Relaxed structures: Fm-3m CeO2(110) on Fm-3m Rb2Se(110)

2 cells of CeO2(110) on 1 of Rb2Se(110), with [001] along [1-10]; the film is strained by +4.2% and +4.2% in the plane and −3.6% along its normal. The learned potential PET-MAD placed the film on the substrate, for up to three pairs of terminations. DFT then relaxed up to 6 Å on each side of the interface, with the rest of the substrate held and the rest of the film rigid, and the same atoms of each slab alone.

The interface (20 Ce, 40 O, 14 Rb and 7 Se atoms), relaxed in r2SCAN+rVV10:
81
Lattice="5.6517 0 0 0 7.9927 0 0 0 50.4" pbc="T T F"
Rb 2.819 1.882 7.192
Rb 2.82 6.105 7.191
Se 5.64 7.99 7.399
Se 2.818 3.995 9.948
Rb 5.649 2.016 10.097
Rb 5.647 5.972 10.102
Se 0 0 12.878
Rb 2.826 1.998 12.878
Rb 2.826 5.994 12.878
Rb 0 1.998 15.704
Se 2.826 3.996 15.704
Rb 0 5.994 15.704
Se 0 0 18.529
Rb 2.826 1.998 18.529
Rb 2.826 5.994 18.529
Rb 5.64 2.057 21.277
Rb 5.64 5.939 21.279
Se 2.814 3.997 21.409
Se 5.628 0 23.898
Rb 2.801 1.963 24.317
Rb 2.804 6.032 24.313
O 1.324 2.106 26.714
O 4.276 2.096 26.714
O 1.328 5.939 26.716
O 4.288 5.945 26.714
Ce 5.62 7.941 26.789
Ce 5.625 3.965 26.918
Ce 2.796 2.008 28.444
Ce 2.796 6.008 28.447
O 1.385 0.006 28.493
O 4.202 0.005 28.496
O 1.375 4.005 28.588
O 4.213 4.004 28.582
Ce 5.621 0.013 30.411
O 1.381 1.992 30.39
O 4.215 1.994 30.39
Ce 5.62 4.008 30.448
O 1.382 6.021 30.391
O 4.215 6.018 30.391
O 1.381 0.01 32.236
O 4.207 0.01 32.236
Ce 2.795 2.009 32.235
O 1.381 4.007 32.236
O 4.207 4.006 32.236
Ce 2.795 6.005 32.235
Ce 5.621 0.011 34.084
O 1.382 2.008 34.085
O 4.207 2.009 34.084
Ce 5.621 4.007 34.084
O 1.382 6.004 34.085
O 4.207 6.005 34.084
O 1.381 0.01 35.933
O 4.207 0.01 35.933
Ce 2.795 2.009 35.932
O 1.381 4.007 35.933
O 4.207 4.006 35.933
Ce 2.795 6.005 35.932
Ce 5.621 0.011 37.781
O 1.382 2.008 37.782
O 4.207 2.009 37.781
Ce 5.621 4.007 37.781
O 1.382 6.004 37.782
O 4.207 6.005 37.781
O 1.389 0.01 39.61
O 4.202 0.008 39.61
Ce 2.795 2.014 39.554
O 1.389 4.006 39.61
O 4.202 4.005 39.61
Ce 2.795 6.011 39.554
O 1.381 2.009 41.461
O 4.194 2.005 41.456
O 1.381 6.005 41.461
O 4.194 6.002 41.456
Ce 5.621 0.012 41.608
Ce 5.621 4.008 41.608
Ce 2.793 2.014 43.102
Ce 2.793 6.011 43.102
O 1.498 0.012 43.231
O 4.099 0.003 43.23
O 1.498 4.008 43.231
O 4.099 4 43.23

The strained slab of Fm-3m CeO2(110) alone (20 Ce and 40 O atoms), relaxed in r2SCAN+rVV10:
60
Lattice="5.6517 0 0 0 7.9927 0 0 0 30.24" pbc="T T F"
O 4.29 1.933 6.858
O 1.269 1.989 6.882
O 1.29 5.931 6.856
O 4.314 5.993 6.883
Ce 5.602 0.114 7.006
Ce 5.642 4.115 7.006
Ce 2.789 1.996 8.543
Ce 2.807 5.995 8.549
O 1.372 0 8.648
O 4.227 3.999 8.646
O 4.212 0.012 8.676
O 1.385 4.008 8.673
O 1.373 1.992 10.516
O 4.207 2.007 10.522
O 1.383 6.002 10.522
O 4.214 5.989 10.515
Ce 5.623 3.99 10.565
Ce 5.629 7.99 10.566
O 1.387 0 12.358
Ce 2.8 1.998 12.358
O 1.387 3.996 12.358
O 4.213 3.995 12.359
Ce 2.8 5.995 12.358
O 4.213 7.992 12.359
Ce 5.626 0 14.207
O 1.387 1.997 14.207
O 4.213 1.998 14.207
Ce 5.626 3.996 14.207
O 1.387 5.994 14.207
O 4.213 5.994 14.207
O 1.387 0 16.055
Ce 2.8 1.998 16.055
O 1.387 3.996 16.055
O 4.213 3.995 16.056
Ce 2.8 5.995 16.055
O 4.213 7.992 16.056
Ce 5.626 0 17.904
O 1.387 1.997 17.904
O 4.213 1.998 17.904
Ce 5.626 3.996 17.904
O 1.387 5.994 17.904
O 4.213 5.994 17.904
Ce 2.801 2.004 19.676
O 1.394 3.995 19.733
O 4.208 3.994 19.733
Ce 2.801 6 19.676
O 1.394 7.992 19.733
O 4.208 7.99 19.733
O 1.386 1.998 21.583
O 4.199 1.994 21.578
O 1.386 5.995 21.583
O 4.199 5.991 21.578
Ce 5.626 0.001 21.73
Ce 5.626 3.998 21.73
Ce 2.799 2.004 23.225
Ce 2.799 6 23.225
O 1.504 0.001 23.354
O 1.504 3.997 23.354
O 4.104 3.989 23.352
O 4.104 7.985 23.352
